Relaxed structures from a DFT study of interstitial F near the interface of amorphous HfO2 on amorphous InGa3Zn2O8

They can include metastable forms and reference structures, such as a clean host or a free molecule. Learned potentials proposed many of the starting structures, and made any amorphous part.

A periodic cell (30 Ga, 40 Hf, 10 In, 160 O and 20 Zn atoms), relaxed in r2SCAN:
260
Lattice="11 0 0 0 11 0 0 0 25.96" pbc="T T T"
O 6.31 8.388 0.009
Ga 0.89 4.846 0.193
O 0.643 1.326 0.369
Ga 1.83 9.352 0.551
O 4.53 5.744 0.738
O 4.293 10.99 0.658
O 0.566 8.038 0.813
O 10.292 5.832 0.948
O 3.469 8.46 0.911
Zn 4.779 1.89 0.984
In 9.742 2.444 1.087
O 7.709 9.96 1.332
Zn 7.294 0.857 1.719
O 1.849 5.505 1.685
O 7.194 5.869 1.712
Zn 7.095 7.972 1.79
In 9.799 9.818 1.83
O 1.049 10.363 1.933
Ga 1.411 1.297 2.12
O 6.229 2.625 2.14
Zn 5.721 4.578 2.078
Ga 4.514 9.777 2.091
O 3.167 2.028 2.174
Ga 0.522 6.773 2.272
O 9.053 7.78 2.338
O 0.596 3.034 2.377
O 9.351 0.867 2.468
Ga 8.907 5.614 2.534
In 3.481 6.769 2.463
O 8.904 3.727 2.553
Zn 2.645 3.841 2.698
O 5.243 8.083 2.859
O 5.78 0.064 2.98
O 1.72 7.86 3.159
O 4.252 4.902 3.376
O 3.356 10.17 3.477
Zn 7.559 2.876 3.628
O 10.602 5.798 3.562
Zn 4.062 1.016 3.705
Ga 1.515 9.671 3.728
Ga 0.173 4.069 3.883
O 10.312 9.651 3.984
O 1.184 0.768 4.056
O 8.184 6.053 4.296
In 10.095 0.808 4.499
In 9.068 7.957 4.491
Ga 6.757 10.664 4.468
O 1.907 4.262 4.562
Ga 5.46 7.893 4.711
O 7.112 8.898 4.689
O 8.03 0.989 4.932
O 3.475 6.899 4.871
O 10.238 2.976 5.03
O 6.612 3.564 5.104
Ga 3.472 5.05 5.159
O 3.695 1.988 5.263
Ga 7.219 5.197 5.56
O 1.623 9.337 5.586
O 5.902 6.45 5.72
O 5.875 0.263 5.967
In 1.906 1.279 6.009
Ga 2.755 8.034 6.107
Zn 5.073 2.908 6.18
O 4.57 8.709 6.324
O 10.822 0.352 6.545
O 9.735 7.92 6.457
Zn 0.015 9.34 6.67
Ga 7.473 1.129 6.764
Ga 10.429 3.416 6.802
O 4.085 4.542 6.834
Ga 4.733 10.4 7.091
O 1.053 2.686 7.303
O 7.929 5.198 7.288
O 10.519 5.168 7.279
O 3.027 0.043 7.385
Zn 5.641 7.25 7.411
O 6.323 2.332 7.58
O 9.091 2.328 7.586
Ga 9.106 6.634 7.618
O 2.014 7.46 7.688
O 8.326 10.774 7.782
Ga 9.951 0.632 8.219
O 7.396 7.664 8.22
Zn 0.906 5.911 8.261
O 5.782 10.411 8.584
In 7.683 3.618 8.709
O 0.368 9.871 8.65
Ga 4.197 4.689 8.765
Ga 7.436 9.438 8.841
O 4.528 6.685 8.88
Ga 2.184 10.379 8.893
Zn 1.74 2.697 9.019
O 3.753 2.89 9.117
Zn 5.501 1.507 9.162
O 10.182 6.929 9.205
Ga 2.827 7.423 9.421
O 3.447 9.206 9.548
O 5.988 4.644 9.564
O 2.345 5.5 9.571
O 1.944 0.816 9.971
Ga 10.695 8.736 10.007
O 9.935 1.03 10.058
O 7.175 2.063 10.115
O 8.917 9.375 10.127
In 6.328 6.652 10.165
O 8.821 4.184 10.488
O 6.397 8.84 10.472
O 1.322 7.89 10.573
O 4.833 0.705 10.748
Ga 9.537 5.892 10.676
Ga 4.842 9.889 10.673
O 1.114 3.194 10.755
Ga 8.316 0.922 10.993
In 3.358 2.066 11.141
Zn 0.524 0.508 11.196
O 8.143 6.898 11.179
Ga 1.832 4.879 11.39
Zn 7.252 3.461 11.649
O 3.52 4.091 11.653
O 10.967 5.376 11.669
Ga 7.918 8.83 11.682
O 0.068 9.653 11.832
O 5.163 6.646 11.889
In 10.319 3.131 12.047
O 7.631 10.703 12.189
O 4.457 9.36 12.379
O 8.423 2.069 12.504
Ga 4.782 5.027 12.529
Ga 1.128 8.097 12.473
O 2.075 6.386 12.778
O 2.923 1.075 12.9
O 0.107 1.315 12.925
O 6.078 3.855 13.052
Zn 5.67 8.066 13.181
O 1.248 3.802 13.332
O 10.575 7.476 13.394
O 7.571 8.278 13.381
Zn 10.346 10.446 13.45
Zn 3.412 10.29 13.588
O 9.62 4.258 13.734
Hf 0.181 5.567 13.838
O 2.107 8.669 14.034
Hf 7.413 0.844 14.064
Hf 1.772 2.099 14.128
O 4.229 5.277 14.314
Zn 8.965 7.6 14.522
Hf 3.134 6.942 14.655
O 8.854 10.697 14.715
O 5.727 1.878 14.889
O 4.9 7.913 14.953
O 0.299 10.526 15.125
Hf 5.339 3.83 15.168
O 6.154 10.484 15.225
O 8.543 2.149 15.303
O 1.603 5.729 15.304
O 3.065 10.822 15.422
O 3.18 2.868 15.468
O 7.056 4.931 15.596
O 10.001 5.946 15.586
Hf 8.909 4.16 15.695
O 0.68 1.933 15.818
Hf 9.966 0.832 16.085
O 8.003 7.865 16.163
Hf 1.546 9.429 16.153
Hf 4.736 0.615 16.264
Hf 6.182 8.75 16.368
O 2.685 7.666 16.576
O 10.959 8.081 16.774
O 10.963 4.041 16.951
Hf 0.613 6.154 17.026
Hf 1.894 2.984 17.172
O 5.3 3.973 17.167
O 4.76 9.793 17.497
O 9.967 10.389 17.537
O 5.471 7.2 17.596
O 6.061 1.178 17.7
O 8.431 4.295 17.67
Hf 6.79 5.574 17.823
Hf 9.092 8.482 17.801
O 3.525 1.778 17.854
O 9.573 1.843 17.867
O 2.112 10.084 17.905
O 2.153 4.846 17.982
O 7.36 9.597 18.007
Hf 3.657 8.094 18.398
O 1.076 1.777 18.632
O 8.198 6.812 18.704
Hf 5.289 2.792 18.849
Hf 10.072 3.648 18.83
O 10.746 5.755 18.869
O 1.679 7.548 19.029
Hf 10.166 0.462 19.244
Hf 6.557 0.004 19.332
Hf 2.705 0.476 19.329
O 6.11 4.722 19.48
O 3.843 6.424 19.637
O 10.115 8.398 19.584
O 6.98 2.092 19.849
Hf 1.797 5.642 19.898
O 4.683 0.931 20.003
O 3.447 9.432 20.024
O 8.863 4.501 20.215
O 0.825 10.746 20.192
O 8.464 10.816 20.157
O 0.747 3.923 20.297
O 4.174 3.428 20.438
Hf 9.453 6.461 20.432
O 9.888 2.1 20.464
Hf 0.916 8.745 20.54
O 6.22 9.78 20.989
O 2.387 1.589 21.14
Hf 4.747 5.319 21.168
Hf 7.656 3.284 21.312
O 0.404 6.758 21.279
O 8.091 7.676 21.342
Hf 0.592 2.334 21.512
O 2.675 5.587 21.732
Hf 4.418 9.046 21.85
Hf 8.172 9.617 21.847
Hf 4.224 2.009 22.019
O 6.638 4.898 22.008
O 5.323 7.18 21.999
O 10.316 9.457 21.967
O 2.322 8.427 22.094
O 9.129 5.656 22.442
O 6.239 2.143 22.515
O 4.241 10.957 22.52
O 4.247 3.973 22.905
Hf 7.258 6.663 22.946
O 8.714 2.808 22.971
O 0.488 3.489 23.127
Hf 1.663 6.757 23.065
O 0.455 0.942 23.224
O 7.251 8.696 23.515
O 8.718 10.758 23.517
Hf 10.719 10.16 23.773
Hf 9.663 4.388 23.896
O 3.187 1.709 24.025
O 0.372 8.201 23.972
O 4.297 8.914 24.011
Hf 7.116 2.195 24.411
O 3.13 6.358 24.398
O 0.341 5.787 24.509
O 5.819 5.963 24.474
Hf 3.942 10.852 24.553
O 6.087 0.299 24.684
Hf 1.283 2.184 24.657
O 8.526 6.526 24.714
Hf 4.16 4.482 24.788
O 1.928 10.284 24.945
O 8.05 3.91 25.099
Hf 7.524 9.963 25.162
O 5.436 3 25.403
Hf 10.224 7.351 25.393
Hf 4.657 7.456 25.361
O 10.697 3.495 25.531
O 2.351 3.822 25.477
O 9.636 9.406 25.527
Zn 7.226 5.482 25.816
O 8.218 1.26 25.89

A periodic cell (60 Ga, 80 Hf, 20 In, 320 O and 40 Zn atoms), relaxed in HSE06:
520
Lattice="11 11 0 -11 11 0 0 0 25.96" pbc="T T T"
O -4.748 8.405 0.013
O 6.252 8.405 0.013
Ga 0.856 4.852 0.163
Ga 0.856 15.851 0.163
O 0.637 1.347 0.401
O 0.637 12.347 0.401
Ga -9.208 9.371 0.563
Ga 1.791 9.371 0.563
O 4.499 5.752 0.733
O -6.715 10.991 0.665
O 4.285 10.991 0.665
O 4.499 16.752 0.733
O -0.734 5.851 0.931
O 0.463 8.112 0.852
O -7.576 8.463 0.908
O 3.424 8.463 0.908
O -0.734 16.851 0.931
O 0.463 19.112 0.852
Zn -6.238 12.892 0.994
Zn 4.762 12.892 0.994
In -1.245 2.439 1.109
In -1.245 13.439 1.109
O -3.288 9.966 1.29
O 7.713 9.966 1.29
O 1.815 5.516 1.649
O 1.815 16.516 1.649
O -3.826 5.852 1.702
Zn -3.706 11.85 1.692
Zn 7.294 11.85 1.692
O -3.825 16.852 1.702
Zn -3.935 7.969 1.777
Zn 7.065 7.969 1.777
In -1.22 9.8 1.828
In 9.78 9.8 1.828
O -9.959 10.379 1.958
O 1.041 10.379 1.958
Ga -6.51 9.775 2.092
Ga 4.49 9.775 2.092
Ga -9.596 12.293 2.15
Ga 1.404 12.293 2.15
O -4.785 13.622 2.14
O 6.215 13.622 2.14
Zn -5.306 15.581 2.072
Zn 5.694 15.581 2.072
O -7.849 13.03 2.192
O 3.151 13.03 2.192
Ga 0.501 6.775 2.254
Ga 0.501 17.775 2.254
O 0.589 3.027 2.404
In 3.457 6.766 2.446
O -2.002 7.781 2.353
O 0.589 14.027 2.404
In 3.457 17.766 2.446
O -2.002 18.781 2.353
O -2.096 3.732 2.55
Ga -2.114 5.621 2.532
O -1.655 11.854 2.474
O 9.345 11.854 2.474
O -2.096 14.732 2.55
Ga -2.114 16.62 2.532
Zn 2.607 3.849 2.697
Zn 2.607 14.849 2.697
O -5.793 8.078 2.859
O 5.207 8.078 2.859
O -5.229 11.051 2.978
O 5.771 11.051 2.978
O 1.715 7.847 3.137
O 1.715 18.847 3.137
O 4.216 4.914 3.366
O 4.216 15.914 3.366
O -0.412 5.796 3.539
O -7.661 10.167 3.479
O 3.339 10.167 3.479
O -0.412 16.796 3.539
Zn -3.455 13.884 3.611
Zn 7.545 13.884 3.611
Ga -9.493 9.651 3.731
Ga 1.507 9.651 3.731
Zn -6.954 12.009 3.71
Zn 4.046 12.01 3.71
Ga 0.15 4.072 3.891
Ga 0.15 15.072 3.891
O -0.714 9.634 3.975
O -0.714 20.634 3.975
O -9.834 11.752 4.09
O 1.166 11.752 4.09
O -2.815 6.046 4.3
O -2.815 17.046 4.3
In -1.966 7.957 4.496
Ga -4.262 10.646 4.464
Ga 6.739 10.646 4.464
In -0.919 11.785 4.504
In 10.08 11.785 4.504
In -1.966 18.957 4.496
O 1.885 4.285 4.564
O 1.885 15.285 4.564
Ga -5.571 7.873 4.71
Ga 5.429 7.873 4.71
O -3.921 8.881 4.681
O 7.079 8.881 4.681
O 3.469 6.902 4.882
O -2.979 11.95 4.945
O 8.021 11.95 4.945
O 3.468 17.902 4.882
O -0.758 2.96 5.037
O -0.758 13.96 5.037
O -4.397 14.566 5.093
O 6.603 14.566 5.093
Ga 3.451 5.057 5.157
Ga 3.452 16.057 5.157
O -7.32 12.957 5.285
O 3.68 12.957 5.285
Ga -3.786 5.192 5.556
O 1.601 9.292 5.584
Ga -3.786 16.192 5.556
O 1.601 20.292 5.584
O -5.105 6.437 5.717
O 5.894 6.437 5.717
O -5.14 11.231 5.97
O 5.86 11.231 5.97
In -9.1 12.246 6.024
In 1.9 12.246 6.024
Ga 2.754 8.023 6.128
Ga 2.754 19.023 6.128
Zn -5.936 13.906 6.17
Zn 5.064 13.906 6.17
O -6.435 8.689 6.338
O 4.565 8.689 6.338
O -1.279 7.897 6.451
O -1.279 18.897 6.451
O -0.204 0.32 6.562
O -0.204 11.32 6.562
Zn 0.005 9.316 6.688
Zn 0.005 20.316 6.688
Ga -0.558 3.396 6.804
O 4.068 4.532 6.831
Ga -3.565 12.093 6.761
Ga 7.435 12.093 6.761
Ga -0.558 14.396 6.804
O 4.068 15.531 6.831
Ga -6.267 10.374 7.108
Ga 4.733 10.374 7.108
O 1.044 2.633 7.321
O -0.462 5.141 7.29
O -3.057 5.184 7.274
O 1.044 13.633 7.321
O -0.462 16.141 7.29
O -3.057 16.184 7.274
Zn -5.346 7.232 7.415
Zn 5.654 7.232 7.415
O -7.98 10.999 7.386
O 3.02 10.999 7.386
O -1.916 2.326 7.576
Ga -1.88 6.609 7.618
O -4.684 13.317 7.571
O -1.916 13.326 7.576
O 6.316 13.317 7.571
Ga -1.88 17.609 7.618
O 2.046 7.421 7.709
O 2.046 18.422 7.709
O -2.703 10.76 7.787
O 8.297 10.76 7.787
O -3.6 7.644 8.227
O 7.4 7.644 8.227
Ga -1.098 11.648 8.195
Ga 9.901 11.648 8.195
Zn 0.924 5.891 8.275
Zn 0.924 16.891 8.275
O -5.227 10.391 8.604
O 5.772 10.391 8.604
In -3.315 3.604 8.678
O 0.41 9.798 8.663
In -3.315 14.604 8.678
O 0.41 20.798 8.663
Ga 4.208 4.669 8.766
Ga 4.209 15.669 8.766
O -6.457 6.656 8.89
O 4.543 6.656 8.89
Ga -3.558 9.411 8.85
Ga 7.443 9.411 8.85
Ga -8.802 10.336 8.902
Ga 2.198 10.336 8.902
Zn 1.777 2.655 9.024
Zn 1.778 13.655 9.024
O -0.803 6.891 9.21
Zn -5.529 12.536 9.183
Zn 5.471 12.536 9.183
O -7.23 13.877 9.153
O 3.77 13.877 9.153
O -0.803 17.891 9.21
Ga 2.849 7.388 9.446
Ga 2.849 18.388 9.446
O 2.37 5.461 9.596
O -7.547 9.175 9.584
O 3.453 9.175 9.584
O -4.989 15.637 9.556
O 6.011 15.637 9.556
O 2.37 16.461 9.596
Ga -0.277 8.685 10.011
O -9.048 11.777 9.972
O 1.952 11.777 9.972
O -1.099 11.988 10.027
O 9.901 11.988 10.027
Ga -0.277 19.685 10.011
O -2.053 9.317 10.121
O 8.947 9.317 10.121
O -3.825 13.058 10.095
O 7.175 13.058 10.095
In -4.679 6.639 10.19
In 6.321 6.639 10.19
O -2.135 4.158 10.443
O -2.135 15.158 10.443
O -4.576 8.83 10.477
O 6.424 8.83 10.477
O 1.337 7.824 10.601
O 1.337 18.824 10.601
Ga -1.445 5.864 10.678
Ga -6.136 9.884 10.672
Ga 4.864 9.884 10.672
Ga -1.445 16.864 10.678
O 1.123 3.149 10.762
O -6.175 11.703 10.77
O 4.825 11.703 10.77
O 1.123 14.149 10.762
Ga -2.691 11.941 11.011
Ga 8.309 11.941 11.011
Zn -10.52 11.445 11.13
Zn 0.48 11.445 11.13
O -2.855 6.855 11.166
In -7.686 12.996 11.205
In 3.314 12.996 11.205
O -2.855 17.855 11.166
Ga 1.844 4.808 11.401
Ga 1.844 15.808 11.401
Zn -3.747 14.479 11.569
Zn 7.253 14.479 11.569
O 3.531 4.017 11.698
O -0.025 5.324 11.693
Ga -3.048 8.808 11.671
Ga 7.952 8.808 11.671
O 3.531 15.017 11.698
O -0.025 16.324 11.693
O 0.092 9.598 11.848
O 0.092 20.598 11.848
O -5.905 6.665 11.872
O 5.095 6.665 11.872
In -0.709 3.146 12.04
In -0.709 14.146 12.04
O -3.304 10.689 12.202
O 7.696 10.689 12.202
O -6.472 9.371 12.385
O 4.528 9.371 12.385
Ga 4.728 5.051 12.531
Ga 1.139 8.033 12.491
O -2.623 13.101 12.499
O 8.377 13.101 12.499
Ga 4.728 16.051 12.531
Ga 1.139 19.033 12.491
O 0.002 1.289 12.819
O 2.11 6.318 12.82
O 0.002 12.289 12.819
O 2.11 17.318 12.82
O -8.172 11.953 12.927
O 2.828 11.953 12.927
O -4.776 15.105 12.981
O 6.224 15.105 12.981
Zn -5.301 8.056 13.187
Zn 5.7 8.056 13.187
O 1.278 3.718 13.344
O 1.278 14.718 13.344
O -0.401 7.407 13.41
O -3.395 8.246 13.359
O 7.605 8.246 13.359
O -0.401 18.407 13.41
Zn -0.603 10.415 13.465
Zn 10.397 10.415 13.465
Zn -7.542 10.221 13.624
Zn 3.458 10.221 13.624
O -1.29 4.2 13.813
O -1.29 15.2 13.813
Hf 0.256 5.521 13.872
Hf 0.256 16.521 13.872
Hf 1.575 1.94 14.105
O 2.114 8.614 14.052
Hf -3.575 11.796 14.088
Hf 7.425 11.796 14.088
Hf 1.575 12.94 14.105
O 2.114 19.614 14.052
O 4.302 5.239 14.376
O 4.302 16.239 14.376
Zn -2.073 7.47 14.524
Zn -2.073 18.47 14.524
Hf 3.184 6.924 14.708
O -2.064 10.679 14.725
O 8.936 10.679 14.725
O -5.258 13.018 14.719
O 5.741 13.018 14.719
Hf 3.184 17.924 14.708
O -6.072 7.934 14.967
O 4.928 7.934 14.967
O -10.461 10.784 15.06
O 0.539 10.784 15.06
Hf -5.264 15.009 15.051
Hf 5.736 15.009 15.051
O -4.865 10.61 15.272
O 6.135 10.61 15.272
O -2.515 13.127 15.335
O 8.485 13.127 15.335
O 1.664 5.682 15.365
O 1.664 16.682 15.365
O -7.695 10.576 15.524
O 3.305 10.576 15.524
O -7.957 13.439 15.501
O 3.043 13.439 15.501
O -3.673 5.045 15.6
O -0.918 5.941 15.617
O -3.673 16.045 15.6
O -0.918 16.941 15.617
O 0.419 2.18 15.764
Hf -1.863 4.083 15.81
O 0.419 13.18 15.764
Hf -1.863 15.083 15.81
Hf -1.048 11.841 16.106
Hf 9.952 11.841 16.106
Hf -6.389 11.976 16.114
Hf 4.611 11.976 16.114
O -3.035 7.891 16.152
Hf -9.419 9.45 16.154
Hf 1.581 9.45 16.154
O -3.035 18.891 16.152
Hf -4.83 8.848 16.428
Hf 6.17 8.848 16.428
O 2.717 7.676 16.598
O 2.717 18.676 16.598
O 0.003 8.102 16.714
O 0.003 19.102 16.714
O -5.586 14.939 17.039
O 5.413 14.939 17.039
O -0.041 4.107 17.058
Hf 0.679 6.191 17.079
O -0.041 15.107 17.058
Hf 0.68 17.191 17.079
Hf 1.834 2.979 17.154
Hf 1.834 13.979 17.154
O -0.895 10.375 17.499
O 10.105 10.375 17.499
O -5.509 7.171 17.552
O 5.491 7.171 17.552
O -5.051 12.194 17.616
O 5.949 12.195 17.616
O -2.552 4.265 17.723
Hf -1.863 8.484 17.744
O -2.552 15.265 17.723
Hf -1.863 19.484 17.744
Hf -4.151 5.603 17.812
Hf -4.151 16.603 17.812
O -1.466 1.826 17.881
O -6.056 9.695 17.918
O -3.513 9.677 17.905
O 4.944 9.695 17.918
O 7.487 9.677 17.905
O -8.842 10.085 17.893
O 2.158 10.085 17.893
O -1.466 12.826 17.881
O -7.499 12.865 17.887
O 3.501 12.865 17.887
O 2.175 4.821 18.009
O 2.175 15.821 18.009
Hf -7.311 8.066 18.436
Hf 3.689 8.066 18.436
O 1.058 1.767 18.559
O 1.058 12.767 18.559
O -2.758 6.833 18.683
O -2.758 17.833 18.683
Hf -5.723 13.823 18.806
Hf 5.277 13.823 18.806
Hf -0.938 3.639 18.905
O -0.243 5.753 18.915
Hf -0.938 14.639 18.905
O -0.243 16.753 18.915
O 1.663 7.504 18.99
O 1.663 18.504 18.99
Hf -4.595 10.922 19.212
Hf 6.405 10.922 19.212
Hf -0.927 11.411 19.25
Hf 10.073 11.411 19.25
Hf -8.325 11.489 19.314
Hf 2.675 11.489 19.314
O -4.908 15.738 19.433
O 6.092 15.738 19.433
O -0.864 8.422 19.547
O -0.865 19.422 19.547
O 3.836 6.429 19.663
O 3.836 17.429 19.663
O -4.088 13.082 19.804
O 6.912 13.082 19.804
Hf 1.779 5.614 19.919
Hf 1.779 16.614 19.919
O -6.374 11.924 19.985
O 4.626 11.924 19.985
O -7.733 9.405 20.09
O 3.267 9.405 20.09
O -2.639 10.795 20.11
O 8.361 10.795 20.11
O -10.222 10.773 20.171
O 0.778 10.773 20.171
O 0.736 3.887 20.323
O -2.131 4.514 20.282
O 0.736 14.887 20.323
O -2.131 15.514 20.282
O -1.118 2.067 20.45
Hf -1.542 6.497 20.447
O -1.118 13.067 20.45
O -6.808 14.432 20.436
O 4.192 14.432 20.436
Hf -1.542 17.497 20.447
Hf 0.965 8.761 20.509
Hf 0.965 19.761 20.509
O -4.863 9.742 20.923
O 6.137 9.742 20.923
O -8.633 12.587 21.132
O 2.368 12.587 21.132
Hf 4.73 5.318 21.182
Hf 4.73 16.318 21.182
O 0.406 6.784 21.27
O -2.944 7.683 21.325
Hf -3.419 14.271 21.278
Hf 7.581 14.271 21.278
O 0.406 17.784 21.27
O -2.944 18.683 21.325
Hf 0.567 2.275 21.526
Hf 0.567 13.275 21.526
O 2.655 5.593 21.744
O 2.655 16.593 21.744
Hf -2.905 9.627 21.799
Hf 8.095 9.627 21.799
Hf -6.629 9.048 21.867
Hf 4.371 9.048 21.867
O -0.736 9.466 21.929
O -0.736 20.466 21.929
O -4.376 4.915 21.986
O -5.721 7.18 22.007
O 5.279 7.18 22.007
Hf -6.791 13.002 22
Hf 4.209 13.002 22
O -4.376 15.915 21.986
O 2.279 8.436 22.14
O 2.279 19.436 22.14
O -1.879 5.725 22.5
O -6.76 10.963 22.531
O 4.24 10.963 22.531
O -4.782 13.153 22.512
O 6.218 13.153 22.512
O -1.879 16.725 22.5
O -2.308 2.801 22.91
O -2.308 13.801 22.91
O -6.772 14.966 22.9
O 4.228 14.966 22.9
Hf -3.78 6.687 22.95
Hf -3.78 17.687 22.95
O 0.482 3.454 23.125
Hf 1.627 6.768 23.07
O 0.482 14.454 23.125
Hf 1.627 17.768 23.07
O 0.424 0.929 23.237
O 0.424 11.929 23.237
O -3.861 8.729 23.458
O 7.139 8.729 23.458
O -2.339 10.744 23.483
O 8.661 10.744 23.483
Hf -0.347 10.146 23.733
Hf -0.347 21.146 23.733
Hf -1.328 4.343 23.832
Hf -1.329 15.343 23.832
O 0.343 8.21 23.976
O -6.748 8.923 24.016
O 4.252 8.923 24.016
O -7.834 12.707 24.022
O 3.166 12.707 24.022
O 0.343 19.21 23.976
O 3.088 6.356 24.408
Hf -3.904 13.224 24.41
Hf 7.096 13.224 24.41
O 3.088 17.356 24.408
O 0.293 5.79 24.495
O -5.227 5.973 24.467
O 5.773 5.973 24.467
O 0.293 16.79 24.495
Hf -7.073 10.86 24.564
Hf 3.927 10.86 24.564
Hf 1.271 2.165 24.674
O -2.575 6.705 24.749
O -4.916 11.322 24.707
O 6.084 11.322 24.707
Hf 1.271 13.165 24.674
O -2.575 17.705 24.749
Hf 4.132 4.487 24.776
Hf 4.132 15.487 24.776
O -2.985 3.984 24.988
O -9.075 10.314 24.974
O 1.925 10.314 24.974
O -2.985 14.984 24.988
Hf -3.512 9.934 25.127
Hf 7.488 9.934 25.127
Hf -0.818 7.361 25.385
Hf -6.389 7.459 25.359
Hf 4.611 7.459 25.359
O -5.585 14.018 25.408
O 5.415 14.018 25.408
Hf -0.818 18.36 25.385
O -0.337 3.494 25.523
O 2.319 3.821 25.461
O -1.404 9.424 25.487
O -0.337 14.494 25.523
O 2.319 14.821 25.461
O -1.404 20.424 25.487
Zn -3.782 5.521 25.794
Zn -3.782 16.521 25.794
O -2.783 12.356 25.897
O 8.217 12.356 25.897
